Relaxed structures from a DFT study of the etch step *MoO2 + *Cl → MoO2Cl(g) (the Mo is an adatom, and takes Cl from the terrace) on Mo(110) with 0.9 Cl per nm² on its terrace

They can include metastable forms and reference structures, such as a clean host or a free molecule. Learned potentials proposed many of the starting structures, and made any amorphous part.

A slab (1 Cl, 65 Mo and 2 O atoms), relaxed in r2SCAN+rVV10 with the first 32 atoms held:
68
Lattice="10.8912 0 0 -3.6304 10.2683 0 0 0 22.5" pbc="T T F"
Mo 0.908 1.284 6
Mo 3.63 1.284 6
Mo 6.353 1.284 6
Mo 9.076 1.284 6
Mo 0 3.851 6
Mo 2.723 3.851 6
Mo 5.446 3.851 6
Mo 8.168 3.851 6
Mo -0.908 6.418 6
Mo 1.815 6.418 6
Mo 4.538 6.418 6
Mo 7.261 6.418 6
Mo -1.815 8.985 6
Mo 0.908 8.985 6
Mo 3.63 8.985 6
Mo 6.353 8.985 6
Mo 0 0 8.223
Mo 2.723 0 8.223
Mo 5.446 0 8.223
Mo 8.168 0 8.223
Mo -0.908 2.567 8.223
Mo 1.815 2.567 8.223
Mo 4.538 2.567 8.223
Mo 7.261 2.567 8.223
Mo -1.815 5.134 8.223
Mo 0.908 5.134 8.223
Mo 3.63 5.134 8.223
Mo 6.353 5.134 8.223
Mo -2.723 7.701 8.223
Mo 0 7.701 8.223
Mo 2.723 7.701 8.223
Mo 5.446 7.701 8.223
Mo 3.638 1.272 10.446
Mo 9.069 1.295 10.45
Mo 2.709 3.817 10.417
Mo 1.793 6.419 10.448
Mo 4.536 6.417 10.43
Mo 7.274 6.416 10.436
Mo 0.922 8.995 10.447
Mo 6.367 9.021 10.421
Mo 0.91 1.285 10.455
Mo 6.355 1.288 10.479
Mo 5.431 3.845 10.472
Mo -0.02 3.858 10.47
Mo 8.142 3.854 10.454
Mo -0.905 6.416 10.464
Mo -1.796 8.98 10.463
Mo 3.642 8.99 10.476
Mo 2.74 0.007 12.603
Mo 5.366 0.098 12.583
Mo 7.342 2.474 12.588
Mo 9.972 2.526 12.592
Mo 1.797 2.579 12.554
Mo 0.936 5.086 12.616
Mo 3.54 5.128 12.578
Mo 9.003 5.138 12.629
Mo 0.034 7.742 12.634
Mo 5.54 7.708 12.58
Mo 8.126 7.729 12.59
Mo -3.616 10.264 12.554
Mo 4.566 2.62 12.707
Mo 6.36 5.115 12.691
Mo 2.728 7.742 12.68
Mo 4.492 10.222 12.715
O 4.869 4.312 14.004
O 4.217 8.537 14.006
Mo 4.531 6.422 14.345
Cl -0.4 6.06 14.517

A slab (1 Cl, 65 Mo and 2 O atoms), relaxed in r2SCAN+rVV10 with the first 32 atoms held:
68
Lattice="10.8912 0 0 -3.6304 10.2683 0 0 0 22.5" pbc="T T F"
Mo 0.908 1.284 6
Mo 3.63 1.284 6
Mo 6.353 1.284 6
Mo 9.076 1.284 6
Mo 0 3.851 6
Mo 2.723 3.851 6
Mo 5.446 3.851 6
Mo 8.168 3.851 6
Mo -0.908 6.418 6
Mo 1.815 6.418 6
Mo 4.538 6.418 6
Mo 7.261 6.418 6
Mo -1.815 8.985 6
Mo 0.908 8.985 6
Mo 3.63 8.985 6
Mo 6.353 8.985 6
Mo 0 0 8.223
Mo 2.723 0 8.223
Mo 5.446 0 8.223
Mo 8.168 0 8.223
Mo -0.908 2.567 8.223
Mo 1.815 2.567 8.223
Mo 4.538 2.567 8.223
Mo 7.261 2.567 8.223
Mo -1.815 5.134 8.223
Mo 0.908 5.134 8.223
Mo 3.63 5.134 8.223
Mo 6.353 5.134 8.223
Mo -2.723 7.701 8.223
Mo 0 7.701 8.223
Mo 2.723 7.701 8.223
Mo 5.446 7.701 8.223
Mo 0.893 1.284 10.436
Mo 3.6 1.26 10.429
Mo 6.351 1.265 10.44
Mo 5.446 3.849 10.442
Mo 4.538 6.431 10.431
Mo 7.3 6.439 10.443
Mo 0.924 8.974 10.45
Mo 3.632 8.982 10.445
Mo 6.348 8.994 10.449
Mo 9.062 1.285 10.459
Mo -0.003 3.845 10.467
Mo 2.725 3.837 10.47
Mo 8.166 3.847 10.466
Mo -0.901 6.415 10.47
Mo 1.827 6.415 10.455
Mo -1.809 8.979 10.477
Mo 2.737 0.019 12.537
Mo 0.022 0.02 12.6
Mo 8.184 0.049 12.586
Mo -0.779 2.536 12.583
Mo 4.579 2.48 12.591
Mo 0.852 5.132 12.56
Mo 6.322 5.219 12.58
Mo 0.019 7.649 12.636
Mo 2.703 7.657 12.585
Mo 5.42 7.702 12.588
Mo 8.085 7.757 12.591
Mo 1.843 10.255 12.584
Mo 1.86 2.602 12.724
Mo 7.322 2.592 12.695
Mo 3.614 5.126 12.707
Mo 9.064 5.042 12.773
O 3.323 3.438 14.018
O 7.495 4.206 14.029
Mo 5.402 3.864 14.356
Cl -1.511 6.898 14.545

A slab (1 Cl, 65 Mo and 2 O atoms), relaxed in r2SCAN+rVV10 with the first 32 atoms held:
68
Lattice="10.8912 0 0 -3.6304 10.2683 0 0 0 22.5" pbc="T T F"
Mo 0.908 1.284 6
Mo 3.63 1.284 6
Mo 6.353 1.284 6
Mo 9.076 1.284 6
Mo 0 3.851 6
Mo 2.723 3.851 6
Mo 5.446 3.851 6
Mo 8.168 3.851 6
Mo -0.908 6.418 6
Mo 1.815 6.418 6
Mo 4.538 6.418 6
Mo 7.261 6.418 6
Mo -1.815 8.985 6
Mo 0.908 8.985 6
Mo 3.63 8.985 6
Mo 6.353 8.985 6
Mo 0 0 8.223
Mo 2.723 0 8.223
Mo 5.446 0 8.223
Mo 8.168 0 8.223
Mo -0.908 2.567 8.223
Mo 1.815 2.567 8.223
Mo 4.538 2.567 8.223
Mo 7.261 2.567 8.223
Mo -1.815 5.134 8.223
Mo 0.908 5.134 8.223
Mo 3.63 5.134 8.223
Mo 6.353 5.134 8.223
Mo -2.723 7.701 8.223
Mo 0 7.701 8.223
Mo 2.723 7.701 8.223
Mo 5.446 7.701 8.223
Mo 3.617 1.242 10.428
Mo 0.895 1.284 10.449
Mo 5.446 3.848 10.44
Mo 8.177 3.836 10.417
Mo 2.709 3.851 10.429
Mo 7.283 6.455 10.432
Mo 0.93 8.981 10.424
Mo 6.349 8.995 10.433
Mo 6.338 1.281 10.482
Mo 9.064 1.29 10.463
Mo -0.006 3.853 10.452
Mo -0.901 6.42 10.475
Mo 1.823 6.414 10.466
Mo 4.554 6.422 10.476
Mo -1.808 8.979 10.477
Mo 3.634 8.983 10.473
Mo 2.722 0.017 12.546
Mo 1.793 2.583 12.589
Mo 4.437 2.559 12.584
Mo 9.943 2.567 12.596
Mo -1.788 5.074 12.624
Mo 1.021 5.11 12.6
Mo 6.45 5.127 12.567
Mo 0.054 7.721 12.639
Mo 2.625 7.796 12.586
Mo 8.097 7.755 12.593
Mo 4.627 10.159 12.579
Mo 7.25 10.252 12.601
Mo 5.47 0.049 12.713
Mo 7.268 2.553 12.708
Mo 3.638 5.156 12.704
Mo 5.438 7.634 12.725
O 5.771 1.715 13.996
O 5.137 5.953 14.013
Mo 5.458 3.835 14.342
Cl -1.45 6.806 14.489

A molecule (1 Cl, 1 Mo and 2 O atoms, net moment 1 μB), relaxed in r2SCAN+rVV10:
4
pbc="F F F"
Mo -0.224 -0.08 0.256
O -1.313 0.957 -0.501
O -0.3 -1.62 -0.42
Cl 1.838 0.743 0.665

A slab (1 Cl, 65 Mo and 2 O atoms), relaxed in r2SCAN+rVV10 with the first 32 atoms held:
68
Lattice="10.8912 0 0 -3.6304 10.2683 0 0 0 22.5" pbc="T T F"
Mo 0.908 1.284 6
Mo 3.63 1.284 6
Mo 6.353 1.284 6
Mo 9.076 1.284 6
Mo 0 3.851 6
Mo 2.723 3.851 6
Mo 5.446 3.851 6
Mo 8.168 3.851 6
Mo -0.908 6.418 6
Mo 1.815 6.418 6
Mo 4.538 6.418 6
Mo 7.261 6.418 6
Mo -1.815 8.985 6
Mo 0.908 8.985 6
Mo 3.63 8.985 6
Mo 6.353 8.985 6
Mo 0 0 8.223
Mo 2.723 0 8.223
Mo 5.446 0 8.223
Mo 8.168 0 8.223
Mo -0.908 2.567 8.223
Mo 1.815 2.567 8.223
Mo 4.538 2.567 8.223
Mo 7.261 2.567 8.223
Mo -1.815 5.134 8.223
Mo 0.908 5.134 8.223
Mo 3.63 5.134 8.223
Mo 6.353 5.134 8.223
Mo -2.723 7.701 8.223
Mo 0 7.701 8.223
Mo 2.723 7.701 8.223
Mo 5.446 7.701 8.223
Mo 3.606 1.265 10.435
Mo 2.691 3.814 10.44
Mo 1.787 6.431 10.431
Mo 4.606 6.482 10.377
Mo 0.896 1.267 10.454
Mo 6.347 1.292 10.463
Mo 9.077 1.294 10.457
Mo 0.01 3.844 10.495
Mo 5.453 3.855 10.465
Mo 8.146 3.863 10.479
Mo -0.896 6.403 10.459
Mo 7.268 6.429 10.463
Mo -1.815 8.973 10.465
Mo 0.904 8.984 10.45
Mo 3.639 8.997 10.458
Mo 6.364 9.012 10.463
Mo 3.621 5.275 12.383
Mo 0.002 0.017 12.578
Mo 2.72 0.022 12.575
Mo 8.151 0.005 12.59
Mo 9.927 2.569 12.584
Mo 9.065 5.129 12.584
Mo -2.715 7.682 12.573
Mo 0.014 7.654 12.6
Mo 5.416 7.688 12.623
Mo 2.657 7.76 12.588
Mo 1.811 10.237 12.589
Mo 4.537 2.519 12.663
Mo 7.28 2.533 12.663
Mo 1.86 2.55 12.701
Mo 0.903 5.097 12.783
Mo 6.38 5.141 12.774
O 5.892 3.441 13.931
O 1.66 3.934 14.325
Mo 3.605 4.182 14.367
Cl 5.427 6.211 14.888

A slab (1 Cl, 65 Mo and 2 O atoms), relaxed in r2SCAN+rVV10 with the first 32 atoms held:
68
Lattice="10.8912 0 0 -3.6304 10.2683 0 0 0 22.5" pbc="T T F"
Mo 0.908 1.284 6
Mo 3.63 1.284 6
Mo 6.353 1.284 6
Mo 9.076 1.284 6
Mo 0 3.851 6
Mo 2.723 3.851 6
Mo 5.446 3.851 6
Mo 8.168 3.851 6
Mo -0.908 6.418 6
Mo 1.815 6.418 6
Mo 4.538 6.418 6
Mo 7.261 6.418 6
Mo -1.815 8.985 6
Mo 0.908 8.985 6
Mo 3.63 8.985 6
Mo 6.353 8.985 6
Mo 0 0 8.223
Mo 2.723 0 8.223
Mo 5.446 0 8.223
Mo 8.168 0 8.223
Mo -0.908 2.567 8.223
Mo 1.815 2.567 8.223
Mo 4.538 2.567 8.223
Mo 7.261 2.567 8.223
Mo -1.815 5.134 8.223
Mo 0.908 5.134 8.223
Mo 3.63 5.134 8.223
Mo 6.353 5.134 8.223
Mo -2.723 7.701 8.223
Mo 0 7.701 8.223
Mo 2.723 7.701 8.223
Mo 5.446 7.701 8.223
Mo 0.871 1.275 10.424
Mo 3.639 1.275 10.447
Mo 9.062 1.29 10.448
Mo 5.457 3.845 10.447
Mo -0.919 6.425 10.448
Mo 7.255 6.417 10.448
Mo 4.535 6.454 10.424
Mo -1.816 8.991 10.448
Mo 3.62 8.995 10.449
Mo 6.348 1.288 10.469
Mo 2.733 3.843 10.455
Mo 8.17 3.836 10.465
Mo -0.006 3.85 10.478
Mo 1.814 6.424 10.478
Mo 0.922 8.988 10.465
Mo 6.346 8.99 10.459
Mo 10.877 0.023 12.55
Mo 5.419 7.707 12.55
Mo 2.713 0.005 12.589
Mo 8.162 0.005 12.599
Mo 1.876 2.509 12.581
Mo 7.322 2.571 12.58
Mo 3.704 5.096 12.58
Mo 6.345 5.143 12.589
Mo 9.009 5.209 12.577
Mo -0.093 7.738 12.577
Mo 8.133 7.726 12.615
Mo 1.831 10.209 12.579
Mo -0.853 2.639 12.702
Mo 0.747 5.249 12.716
Mo 2.673 7.628 12.702
Mo 4.551 2.559 12.762
O 0.695 3.56 13.976
O 2.322 5.859 13.976
Mo 2.806 3.793 14.456
Cl 4.577 2.537 15.353

A slab (1 Cl, 65 Mo and 2 O atoms), relaxed in r2SCAN+rVV10 with the first 32 atoms held:
68
Lattice="10.8912 0 0 -3.6304 10.2683 0 0 0 22.5" pbc="T T F"
Mo 0.908 1.284 6
Mo 3.63 1.284 6
Mo 6.353 1.284 6
Mo 9.076 1.284 6
Mo 0 3.851 6
Mo 2.723 3.851 6
Mo 5.446 3.851 6
Mo 8.168 3.851 6
Mo -0.908 6.418 6
Mo 1.815 6.418 6
Mo 4.538 6.418 6
Mo 7.261 6.418 6
Mo -1.815 8.985 6
Mo 0.908 8.985 6
Mo 3.63 8.985 6
Mo 6.353 8.985 6
Mo 0 0 8.223
Mo 2.723 0 8.223
Mo 5.446 0 8.223
Mo 8.168 0 8.223
Mo -0.908 2.567 8.223
Mo 1.815 2.567 8.223
Mo 4.538 2.567 8.223
Mo 7.261 2.567 8.223
Mo -1.815 5.134 8.223
Mo 0.908 5.134 8.223
Mo 3.63 5.134 8.223
Mo 6.353 5.134 8.223
Mo -2.723 7.701 8.223
Mo 0 7.701 8.223
Mo 2.723 7.701 8.223
Mo 5.446 7.701 8.223
Mo 3.595 1.247 10.426
Mo 6.385 1.278 10.442
Mo 9.09 1.287 10.445
Mo 5.447 3.875 10.446
Mo 4.569 6.423 10.434
Mo 3.634 8.978 10.437
Mo 0.912 1.264 10.452
Mo 2.715 3.829 10.467
Mo -0.002 3.856 10.456
Mo 8.156 3.866 10.481
Mo -0.915 6.416 10.451
Mo 1.805 6.41 10.453
Mo 7.272 6.415 10.468
Mo -1.821 8.963 10.455
Mo 0.898 8.984 10.463
Mo 6.36 8.984 10.459
Mo 0.029 0.025 12.572
Mo 4.675 2.434 12.565
Mo 7.311 2.505 12.598
Mo -0.892 2.565 12.587
Mo -1.793 5.126 12.586
Mo 3.585 5.216 12.628
Mo -2.703 7.708 12.588
Mo 0.003 7.734 12.581
Mo 2.72 7.717 12.596
Mo 5.446 7.683 12.559
Mo 1.933 10.171 12.588
Mo 4.572 10.266 12.602
Mo 2.761 0.084 12.687
Mo 1.765 2.61 12.693
Mo 0.864 5.174 12.655
Mo 6.261 5.08 12.794
O 3.174 1.806 13.953
O 2.218 4.251 13.97
Mo 4.253 3.739 14.489
Cl 6.18 4.794 15.351
